Relaxed structures from a DFT study of Se on C's site in SiC (P63mc)

They can include metastable forms and reference structures, such as a clean host or a free molecule. Learned potentials proposed many of the starting structures, and made any amorphous part.

A periodic cell (C199SeSi200, charge +2), relaxed in r2SCAN:
400
Lattice="15.3893 0 0 -7.6947 13.3275 0 0 0 20.1545" pbc="T T T"
Se -4.617 7.997 1.834
C 3.077 0.008 1.89
C 6.168 0.013 1.885
C 9.235 -0.001 1.888
C 12.309 -0.001 1.888
C 15.376 0.013 1.885
C 7.69 2.649 1.885
C 13.854 2.649 1.885
C 1.538 2.666 1.889
C 4.617 2.666 1.889
C 10.772 2.665 1.89
C 0.006 5.328 1.89
C 3.077 5.332 1.889
C 6.149 5.328 1.89
C 9.209 5.287 1.887
C 12.335 5.287 1.887
C -1.489 7.998 1.887
C 1.556 8.002 1.885
C 4.599 8.002 1.885
C 7.644 7.998 1.887
C -6.182 10.705 1.887
C -3.052 10.705 1.887
C 0 10.663 1.89
C 3.077 10.665 1.888
C 6.154 10.663 1.89
Si 0.001 1.778 2.523
Si 3.077 1.786 2.523
Si 6.154 1.778 2.523
Si 9.233 1.77 2.523
Si 12.311 1.77 2.523
Si -1.509 4.397 2.524
Si 1.546 4.438 2.523
Si 4.608 4.438 2.523
Si 7.663 4.397 2.524
Si 10.772 4.423 2.54
Si 0.055 7.105 2.524
Si 3.077 7.107 2.523
Si 6.1 7.105 2.524
Si -1.523 9.784 2.54
Si 1.545 9.777 2.523
Si 4.61 9.777 2.523
Si 7.677 9.784 2.54
Si 0.006 12.443 2.523
Si 3.077 12.439 2.522
Si 6.149 12.443 2.523
Si -6.181 12.489 2.524
Si -3.054 12.489 2.524
Si -2.798 6.947 2.633
Si 8.953 6.946 2.633
Si -4.617 10.098 2.633
C 0 1.778 4.417
C 3.077 1.779 4.416
C 6.155 1.778 4.417
C 9.233 1.777 4.417
C 12.311 1.777 4.417
C -1.535 4.436 4.418
C 1.54 4.442 4.416
C 4.615 4.442 4.416
C 7.69 4.436 4.418
C 10.772 4.443 4.428
C 0.007 7.108 4.418
C 3.077 7.108 4.417
C 6.148 7.108 4.418
C -1.54 9.774 4.428
C 1.539 9.774 4.417
C 4.615 9.774 4.417
C 7.694 9.774 4.428
C -6.16 12.446 4.418
C -3.075 12.446 4.418
C 0 12.44 4.417
C 3.077 12.439 4.416
C 6.155 12.44 4.417
C -3.051 7.093 4.454
C 9.205 7.093 4.453
C -4.617 9.806 4.454
Si 3.077 0.009 5.047
Si 6.162 0.006 5.048
Si 9.235 -0.001 5.044
Si 12.309 -0.001 5.044
Si 15.382 0.006 5.048
Si 1.539 2.666 5.044
Si 4.616 2.666 5.044
Si 7.693 2.658 5.048
Si 10.772 2.656 5.049
Si 13.851 2.658 5.048
Si 0.007 5.327 5.047
Si 3.077 5.331 5.044
Si 6.148 5.327 5.047
Si -4.617 7.997 5.042
Si 1.546 8 5.048
Si 4.608 8 5.048
Si 0.008 10.668 5.049
Si 3.077 10.665 5.044
Si 6.146 10.668 5.049
Si 9.226 5.303 5.074
Si 12.318 5.303 5.074
Si -1.511 8.005 5.074
Si 7.666 8.005 5.074
Si -3.057 10.683 5.074
Si 9.212 10.683 5.074
C -0.002 0.001 6.932
C 3.077 0.001 6.931
C 6.156 0.001 6.932
C 9.233 0 6.93
C 12.311 0 6.93
C -1.54 2.665 6.932
C 1.538 2.666 6.929
C 4.616 2.666 6.929
C 7.694 2.665 6.932
C 10.772 2.664 6.933
C 0 5.331 6.931
C 3.077 5.331 6.929
C 6.154 5.331 6.931
C 9.231 5.326 6.944
C 12.313 5.326 6.944
C -4.617 7.997 6.919
C -1.534 7.998 6.944
C 1.539 7.998 6.932
C 4.615 7.998 6.932
C 7.688 7.998 6.944
C -3.075 10.667 6.944
C 0.001 10.663 6.933
C 3.077 10.663 6.93
C 6.153 10.663 6.933
C 9.229 10.667 6.944
Si 1.537 0.891 7.564
Si 4.617 0.891 7.564
Si 7.696 0.888 7.565
Si 10.772 0.886 7.564
Si 13.848 0.888 7.565
Si 9.233 3.546 7.571
Si 12.311 3.546 7.571
Si 0.001 3.553 7.564
Si 3.077 3.554 7.562
Si 6.154 3.553 7.564
Si -1.534 6.217 7.571
Si 1.54 6.22 7.564
Si 4.614 6.22 7.564
Si 7.689 6.217 7.571
Si 10.772 6.216 7.567
Si -3.075 8.887 7.568
Si 0.007 8.889 7.571
Si 3.077 8.887 7.565
Si 6.148 8.889 7.571
Si 9.23 8.887 7.567
Si -4.617 11.557 7.571
Si -1.533 11.555 7.571
Si 1.541 11.552 7.564
Si 4.614 11.552 7.564
Si 7.687 11.555 7.571
C 1.538 0.889 9.455
C 4.617 0.889 9.455
C 7.695 0.888 9.456
C 10.772 0.888 9.456
C 13.849 0.888 9.456
C -0.001 3.554 9.455
C 3.077 3.554 9.455
C 6.155 3.554 9.455
C 9.233 3.552 9.46
C 12.311 3.552 9.46
C -1.538 6.219 9.458
C 1.539 6.22 9.455
C 4.616 6.22 9.455
C 7.693 6.219 9.458
C 10.772 6.221 9.456
C -3.079 8.885 9.456
C 0.001 8.887 9.46
C 3.077 8.886 9.456
C 6.154 8.887 9.46
C 9.234 8.885 9.456
C -4.617 11.552 9.458
C -1.538 11.552 9.46
C 1.539 11.551 9.456
C 4.615 11.551 9.456
C 7.692 11.552 9.46
Si -0.001 0.002 10.08
Si 3.077 0.003 10.079
Si 6.156 0.002 10.08
Si 9.233 0 10.08
Si 12.311 0 10.08
Si -1.538 2.664 10.08
Si 1.539 2.666 10.079
Si 4.616 2.666 10.079
Si 7.693 2.664 10.08
Si 10.772 2.663 10.082
Si -3.077 5.33 10.08
Si 0.002 5.33 10.079
Si 3.077 5.331 10.079
Si 6.153 5.33 10.079
Si 9.232 5.33 10.08
Si -4.617 7.997 10.08
Si -1.538 7.997 10.08
Si 1.54 7.997 10.08
Si 4.614 7.997 10.08
Si 7.692 7.997 10.08
Si -6.157 10.664 10.08
Si -3.078 10.664 10.08
Si 0.002 10.664 10.082
Si 3.077 10.663 10.08
Si 6.153 10.664 10.082
C -0.001 0.001 11.967
C 3.077 0.002 11.965
C 6.156 0.001 11.967
C 9.233 0 11.968
C 12.311 0 11.968
C -1.539 2.665 11.967
C 1.539 2.666 11.966
C 4.616 2.666 11.966
C 7.694 2.665 11.967
C 10.772 2.664 11.968
C -3.078 5.331 11.966
C 0.001 5.331 11.965
C 3.077 5.331 11.966
C 6.154 5.331 11.965
C 9.233 5.331 11.966
C -4.617 7.997 11.966
C -1.539 7.997 11.966
C 1.54 7.997 11.967
C 4.615 7.997 11.967
C 7.694 7.997 11.966
C -6.157 10.663 11.966
C -3.078 10.663 11.966
C 0.001 10.663 11.968
C 3.077 10.663 11.968
C 6.154 10.663 11.968
Si 0 1.778 12.596
Si 3.077 1.779 12.595
Si 6.154 1.778 12.596
Si 9.233 1.776 12.596
Si 12.311 1.776 12.596
Si -1.537 4.441 12.592
Si 1.54 4.442 12.595
Si 4.615 4.442 12.595
Si 7.691 4.441 12.592
Si 10.772 4.441 12.592
Si -3.078 7.108 12.592
Si 0.002 7.107 12.592
Si 3.077 7.108 12.596
Si 6.152 7.107 12.592
Si 9.233 7.108 12.592
Si -4.617 9.774 12.592
Si -1.537 9.775 12.592
Si 1.539 9.774 12.596
Si 4.615 9.774 12.596
Si 7.692 9.775 12.592
Si -6.156 12.443 12.592
Si -3.078 12.443 12.592
Si 0 12.44 12.596
Si 3.077 12.439 12.597
Si 6.155 12.44 12.596
C 0 1.778 14.491
C 3.077 1.779 14.491
C 6.154 1.778 14.491
C 9.233 1.777 14.492
C 12.311 1.777 14.492
C -1.536 4.441 14.486
C 1.54 4.442 14.491
C 4.615 4.442 14.491
C 7.69 4.441 14.486
C 10.772 4.441 14.488
C -3.078 7.108 14.49
C 0.003 7.106 14.486
C 3.077 7.107 14.491
C 6.151 7.106 14.486
C 9.232 7.108 14.49
C -4.617 9.775 14.49
C -1.538 9.775 14.488
C 1.539 9.774 14.492
C 4.616 9.774 14.492
C 7.693 9.775 14.488
C -6.156 12.444 14.486
C -3.079 12.444 14.486
C 0 12.44 14.492
C 3.077 12.439 14.492
C 6.155 12.44 14.492
Si -0.001 0.002 15.11
Si 3.077 0.004 15.108
Si 6.156 0.002 15.11
Si 9.234 0 15.112
Si 12.31 0 15.112
Si -1.538 2.664 15.11
Si 1.539 2.666 15.112
Si 4.616 2.666 15.112
Si 7.693 2.664 15.11
Si 10.772 2.663 15.109
Si -3.073 5.325 15.096
Si 0.002 5.33 15.108
Si 3.077 5.331 15.112
Si 6.152 5.33 15.108
Si 9.228 5.325 15.096
Si -4.617 7.997 15.1
Si -1.532 7.995 15.096
Si 1.54 7.997 15.11
Si 4.614 7.997 15.11
Si 7.686 7.995 15.096
Si -6.159 10.67 15.096
Si -3.076 10.67 15.096
Si 0.002 10.664 15.109
Si 3.077 10.663 15.112
Si 6.153 10.664 15.109
C -0.001 0.003 17.002
C 3.077 0.003 17.001
C 6.155 0.003 17.002
C 9.233 0 17.004
C 12.311 0 17.004
C -1.537 2.664 17.002
C 1.539 2.666 17.004
C 4.616 2.666 17.004
C 7.692 2.664 17.002
C 10.772 2.664 17.002
C -3.069 5.322 16.986
C 0.002 5.33 17.001
C 3.077 5.331 17.004
C 6.153 5.33 17.001
C 9.223 5.322 16.986
C -4.617 7.997 17.018
C -1.527 7.993 16.986
C 1.541 7.996 17.002
C 4.614 7.996 17.002
C 7.681 7.993 16.986
C -6.159 10.676 16.986
C -3.075 10.676 16.986
C 0.001 10.663 17.002
C 3.077 10.663 17.004
C 6.154 10.663 17.002
Si 1.538 0.891 17.63
Si 4.617 0.891 17.63
Si 7.695 0.888 17.629
Si 10.772 0.887 17.631
Si 13.849 0.888 17.629
Si 9.23 3.545 17.625
Si 12.314 3.545 17.625
Si 0.001 3.553 17.63
Si 3.077 3.554 17.632
Si 6.154 3.553 17.63
Si -1.534 6.217 17.618
Si 1.541 6.219 17.63
Si 4.614 6.219 17.63
Si 7.688 6.217 17.618
Si 10.772 6.177 17.574
Si -3.042 8.907 17.574
Si 0.009 8.887 17.625
Si 3.077 8.887 17.629
Si 6.146 8.887 17.625
Si 9.196 8.907 17.574
Si -4.617 11.558 17.618
Si -1.533 11.558 17.625
Si 1.54 11.552 17.631
Si 4.614 11.552 17.631
Si 7.688 11.558 17.625
C 1.538 0.89 19.529
C 4.617 0.89 19.529
C 7.696 0.888 19.526
C 10.772 0.889 19.53
C 13.848 0.888 19.526
C 0 3.553 19.529
C 3.077 3.554 19.531
C 6.155 3.553 19.529
C 9.232 3.551 19.527
C 12.312 3.551 19.527
C -1.536 6.218 19.523
C 1.54 6.22 19.529
C 4.615 6.22 19.529
C 7.691 6.218 19.523
C 10.772 6.181 19.478
C -3.044 8.905 19.478
C 0.003 8.886 19.527
C 3.077 8.888 19.526
C 6.151 8.886 19.527
C 9.199 8.905 19.478
C -4.617 11.555 19.523
C -1.537 11.554 19.527
C 1.538 11.551 19.53
C 4.616 11.551 19.53
C 7.692 11.554 19.527
Si -4.617 7.997 19.719
Si -0.004 0.007 20.148
Si 3.077 0.011 20.15
Si 6.158 0.007 20.148
Si -1.535 2.66 20.148
Si 7.69 2.66 20.148
Si -3.061 5.319 20.135
Si 0.008 5.326 20.15
Si 6.146 5.326 20.15
Si 9.215 5.319 20.135
Si -1.52 7.988 20.135
Si 1.546 7.996 20.148
Si 4.609 7.997 20.148
Si 7.674 7.988 20.135
Si -6.158 10.684 20.135
Si -3.077 10.684 20.135
Si 9.234 0 20.152
Si 12.31 0 20.152
Si 1.54 2.667 20.152
Si 4.615 2.667 20.152
Si 10.772 2.662 20.151
Si 3.077 5.33 20.152
Si 0.003 10.664 20.151
Si 3.077 10.664 20.152
Si 6.152 10.664 20.151

A periodic cell (C199SeSi200, charge +1, net moment 1 μB), relaxed in r2SCAN:
400
Lattice="15.3893 0 0 -7.6947 13.3275 0 0 0 20.1545" pbc="T T T"
Si 6.155 0 -0.002
Si 9.233 0 -0.001
Si 7.694 2.667 -0.001
Si 6.156 5.332 -0.001
Si 9.232 5.332 -0.001
Si -4.618 7.997 -0.001
Si 4.618 7.997 -0.001
Si 7.694 7.997 0
Si -6.156 10.661 -0.001
Si -3.079 10.662 -0.001
Si -0.001 10.663 -0.001
Si 3.078 10.662 -0.001
Si 6.156 10.661 -0.001
C 6.156 0 1.887
C 9.233 0 1.887
C 1.541 2.665 1.882
C 4.62 2.667 1.883
C 7.694 2.667 1.888
C 10.769 2.667 1.884
C 13.848 2.665 1.883
C -0.001 5.334 1.883
C 3.08 5.333 1.884
C 6.156 5.332 1.889
C 9.233 5.332 1.889
C 12.308 5.333 1.885
C -4.618 7.997 1.889
C -1.542 7.999 1.884
C 1.541 7.999 1.884
C 4.617 7.997 1.888
C 7.694 7.997 1.89
C -6.156 10.661 1.889
C -3.079 10.662 1.888
C 0 10.663 1.887
C 3.078 10.662 1.888
C 6.156 10.661 1.888
C -4.617 13.325 1.883
C 4.615 13.325 1.884
C 7.694 13.325 1.884
Si 0 1.774 2.501
Si 3.085 1.773 2.502
Si 6.157 1.777 2.515
Si 9.231 1.777 2.515
Si 12.304 1.773 2.502
Si -1.542 4.445 2.502
Si 1.542 4.444 2.501
Si 4.618 4.443 2.514
Si 7.694 4.443 2.518
Si 10.77 4.443 2.515
Si -3.08 7.11 2.515
Si 0 7.116 2.502
Si 3.079 7.11 2.513
Si 6.156 7.108 2.518
Si 9.232 7.109 2.519
Si -4.617 9.774 2.518
Si -1.54 9.776 2.515
Si 1.539 9.776 2.514
Si 4.617 9.774 2.517
Si 7.694 9.773 2.518
Si -6.155 12.438 2.514
Si -3.077 12.438 2.515
Si 0 12.439 2.515
Si 3.076 12.438 2.514
Si 6.154 12.438 2.513
C 0 1.774 4.398
C 3.092 1.769 4.394
C 6.158 1.776 4.41
C 9.231 1.776 4.412
C 12.297 1.769 4.396
C -1.542 4.444 4.4
C 1.541 4.444 4.398
C 4.617 4.443 4.413
C 7.694 4.443 4.415
C 10.772 4.442 4.414
C -3.078 7.109 4.414
C 0 7.124 4.396
C 3.077 7.11 4.411
C 6.155 7.108 4.415
C 9.233 7.108 4.416
C -4.617 9.774 4.415
C -1.54 9.776 4.412
C 1.539 9.777 4.411
C 4.616 9.774 4.414
C 7.694 9.774 4.415
C -6.156 12.439 4.413
C -3.076 12.438 4.41
C 0.001 12.439 4.411
C 3.075 12.438 4.411
C 6.153 12.438 4.411
Si 6.158 -0.001 5.032
Si 9.231 -0.001 5.033
Si 1.561 2.653 4.981
Si 4.624 2.664 5.029
Si 7.693 2.665 5.034
Si 10.765 2.664 5.029
Si 13.83 2.653 4.981
Si 3.081 5.335 5.027
Si 6.156 5.332 5.037
Si 9.231 5.332 5.036
Si 12.308 5.333 5.03
Si 0 5.355 4.981
Si -4.619 7.998 5.036
Si -1.541 8.004 5.029
Si 1.541 8.004 5.028
Si 4.618 7.998 5.035
Si 7.694 7.997 5.037
Si -6.156 10.662 5.037
Si -3.078 10.663 5.034
Si 0 10.664 5.033
Si 3.077 10.663 5.033
Si 6.155 10.661 5.035
Si -4.612 13.323 5.029
Si 4.612 13.322 5.028
Si 7.693 13.323 5.027
C 3.082 -0.001 6.92
C 9.232 -0.001 6.924
C 15.386 0 6.924
C 1.563 2.652 6.874
C 4.62 2.662 6.92
C 7.694 2.664 6.924
C 10.768 2.663 6.923
C 13.826 2.652 6.879
C -3.077 5.331 6.931
C 3.076 5.334 6.924
C 6.155 5.33 6.928
C 9.233 5.331 6.928
C 0 5.359 6.879
C -4.617 7.997 6.928
C -1.539 8.002 6.923
C 1.537 8.003 6.922
C 4.616 7.998 6.927
C 7.694 7.997 6.928
C -6.155 10.663 6.928
C -3.077 10.664 6.924
C 0 10.664 6.924
C 3.076 10.663 6.924
C 6.155 10.662 6.927
C -1.536 13.326 6.92
C 4.611 13.326 6.922
Si 0 3.554 7.232
Si 1.544 0.873 7.543
Si 13.842 0.875 7.542
Si 3.093 3.558 7.543
Si 12.296 3.553 7.543
Si -1.546 6.233 7.543
Si 1.546 6.234 7.542
Si 4.625 0.884 7.554
Si 7.693 0.888 7.557
Si 10.765 0.885 7.554
Si 6.159 3.553 7.561
Si 9.226 3.554 7.555
Si 4.62 6.222 7.558
Si 7.693 6.221 7.559
Si 10.766 6.223 7.558
Si -3.082 8.891 7.555
Si 0 8.893 7.554
Si 3.081 8.89 7.554
Si 6.156 8.885 7.558
Si 9.232 8.886 7.559
Si -4.614 11.549 7.561
Si 4.614 11.546 7.554
Si 7.694 11.546 7.558
Si -1.539 11.552 7.557
Si 1.538 11.551 7.556
C 1.549 0.824 9.435
C 4.637 0.877 9.444
C 3.139 3.578 9.435
C 13.82 0.848 9.452
C 7.696 0.888 9.454
C 10.764 0.884 9.454
Se 0.063 3.518 9.482
C 6.169 3.552 9.456
C 9.218 3.557 9.451
C 12.262 3.554 9.452
C 4.619 6.224 9.454
C 7.693 6.222 9.454
C 10.77 6.221 9.454
C -1.563 6.263 9.452
C 1.559 6.266 9.452
C -3.088 8.897 9.451
C -0.001 8.895 9.454
C 3.087 8.897 9.451
C 6.156 8.885 9.453
C 9.231 8.885 9.454
C -4.608 11.54 9.456
C -1.538 11.549 9.454
C 4.611 11.536 9.451
C 7.692 11.547 9.454
C 1.539 11.551 9.454
Si 4.644 2.646 10.095
Si 7.691 2.664 10.08
Si 10.721 2.659 10.083
Si 3.092 5.339 10.086
Si 6.158 5.328 10.079
Si 9.226 5.333 10.079
Si 12.296 5.34 10.089
Si -1.559 8.045 10.083
Si 1.556 8.044 10.084
Si 4.622 7.999 10.08
Si 7.694 7.997 10.079
Si 10.767 8.002 10.079
Si -6.152 10.661 10.079
Si -3.078 10.666 10.08
Si -0.002 10.672 10.081
Si 3.075 10.664 10.08
Si 6.156 10.656 10.08
Si -4.586 13.314 10.095
Si -1.531 13.323 10.079
Si 1.53 13.324 10.081
Si 4.585 13.289 10.084
Si 7.695 13.311 10.086
Si 13.58 2.512 10.191
Si -0.002 5.642 10.191
Si 1.988 2.406 10.271
C 0 0 11.969
C 6.156 0 11.97
C 1.543 2.663 12.041
C 4.64 2.672 11.984
C 7.697 2.665 11.969
C 10.763 2.663 11.972
C 13.819 2.651 12.011
C 3.078 5.331 11.969
C 6.156 5.334 11.967
C 9.231 5.332 11.967
C 12.307 5.333 11.97
C -0.003 5.365 12.011
C -4.618 7.998 11.967
C -1.541 8.007 11.972
C 1.54 8.007 11.973
C 4.616 7.998 11.967
C 7.694 7.997 11.967
C -3.076 10.66 11.969
C 0 10.665 11.97
C 3.077 10.663 11.968
C 6.154 10.662 11.967
C 9.231 10.66 11.967
C -4.611 13.305 11.984
C 1.537 13.326 11.97
C 4.609 13.321 11.973
Si -0.002 1.766 12.618
Si 3.11 1.759 12.605
Si 6.165 1.778 12.609
Si 9.224 1.774 12.605
Si 12.276 1.758 12.638
Si 1.547 4.45 12.618
Si 4.627 4.441 12.607
Si 7.691 4.441 12.6
Si 10.763 4.443 12.604
Si -1.553 4.451 12.613
Si -3.083 7.117 12.604
Si -0.001 7.148 12.638
Si 3.081 7.113 12.603
Si 6.156 7.109 12.598
Si 9.231 7.11 12.599
Si -4.617 9.777 12.6
Si -1.541 9.783 12.605
Si 1.54 9.783 12.606
Si 4.616 9.774 12.601
Si 7.694 9.773 12.598
Si -6.149 12.431 12.607
Si -3.074 12.431 12.609
Si -0.002 12.44 12.603
Si 3.07 12.434 12.606
Si 6.153 12.434 12.603
C -0.004 1.775 14.502
C 3.089 1.771 14.506
C 6.159 1.775 14.501
C 9.231 1.776 14.498
C 12.302 1.773 14.514
C -1.54 4.443 14.498
C 1.539 4.447 14.502
C 4.616 4.444 14.499
C 7.694 4.442 14.494
C 10.771 4.442 14.496
C -3.078 7.109 14.496
C -0.001 7.119 14.514
C 3.077 7.11 14.496
C 6.155 7.109 14.493
C 9.233 7.109 14.493
C -4.617 9.775 14.494
C -1.539 9.776 14.498
C 1.539 9.776 14.498
C 4.616 9.774 14.494
C 7.694 9.774 14.493
C -6.157 12.439 14.499
C -3.074 12.437 14.501
C 0 12.439 14.497
C 3.075 12.438 14.498
C 6.153 12.439 14.496
Si 6.157 -0.001 15.124
Si 9.231 0 15.122
Si 1.546 2.662 15.119
Si 4.62 2.664 15.124
Si 7.693 2.666 15.122
Si 10.764 2.666 15.128
Si 13.848 2.664 15.125
Si 0.001 5.334 15.125
Si 3.081 5.334 15.124
Si 6.156 5.332 15.119
Si 9.23 5.332 15.119
Si 12.308 5.333 15.121
Si -1.544 8.003 15.128
Si 1.543 8.003 15.128
Si 4.618 7.998 15.118
Si 7.694 7.997 15.117
Si 10.77 7.999 15.119
Si -6.157 10.662 15.119
Si -3.079 10.663 15.122
Si -0.001 10.664 15.122
Si 3.078 10.662 15.121
Si 6.155 10.661 15.118
Si -4.613 13.326 15.124
Si 4.613 13.321 15.128
Si 7.694 13.324 15.124
C 6.156 0 17.01
C 9.233 0 17.008
C 15.388 -0.001 17.009
C -1.541 2.666 17.009
C 1.539 2.665 17.006
C 4.619 2.667 17.01
C 7.695 2.667 17.009
C 10.77 2.667 17.011
C -3.079 5.332 17.007
C -0.001 5.332 17.009
C 3.078 5.333 17.009
C 6.156 5.332 17.007
C 9.233 5.332 17.006
C -4.618 7.997 17.006
C -1.542 7.998 17.011
C 1.54 7.999 17.011
C 4.617 7.997 17.006
C 7.694 7.997 17.006
C -6.156 10.661 17.007
C -3.079 10.662 17.009
C -0.001 10.663 17.008
C 3.078 10.662 17.008
C 6.155 10.662 17.006
C -4.617 13.325 17.01
C 4.616 13.326 17.011
Si 1.54 0.887 17.636
Si 4.617 0.888 17.638
Si 7.694 0.889 17.639
Si 10.771 0.888 17.639
Si 13.85 0.887 17.638
Si 0.001 3.554 17.636
Si 3.079 3.554 17.636
Si 6.156 3.556 17.638
Si 9.231 3.556 17.639
Si 12.309 3.555 17.637
Si -1.541 6.221 17.637
Si 1.54 6.221 17.638
Si 4.618 6.221 17.637
Si 7.694 6.221 17.637
Si 10.77 6.221 17.636
Si -3.081 8.886 17.639
Si -0.001 8.887 17.639
Si 3.08 8.886 17.638
Si 6.156 8.885 17.636
Si 9.232 8.885 17.637
Si -4.618 11.549 17.638
Si 4.617 11.548 17.638
Si 7.694 11.549 17.637
Si -1.54 11.551 17.639
Si 1.539 11.551 17.638
C 1.538 0.888 19.53
C 4.617 0.889 19.532
C 7.694 0.89 19.533
C 10.772 0.889 19.532
C 13.85 0.888 19.531
C 0 3.554 19.529
C 3.078 3.555 19.53
C 6.157 3.556 19.532
C 9.232 3.556 19.532
C 12.31 3.555 19.531
C -1.541 6.22 19.531
C 1.539 6.221 19.531
C 4.618 6.221 19.531
C 7.694 6.221 19.532
C 10.771 6.221 19.531
C -3.08 8.886 19.532
C -0.001 8.886 19.532
C 3.079 8.886 19.532
C 6.156 8.885 19.531
C 9.233 8.885 19.532
C -4.618 11.549 19.532
C 4.617 11.549 19.532
C 7.694 11.549 19.531
C -1.54 11.55 19.533
C 1.539 11.551 19.532
Si -1.54 2.665 20.148
Si 1.54 2.665 20.147
Si 4.618 2.667 20.15
Si -0.001 5.332 20.148
Si 3.079 5.332 20.149
Si -7.695 13.326 20.149
Si -4.617 13.326 20.15
Si 10.77 2.667 20.15
Si 12.309 5.333 20.15
Si -1.541 7.998 20.15
Si 1.54 7.998 20.15
Si 4.616 13.326 20.15
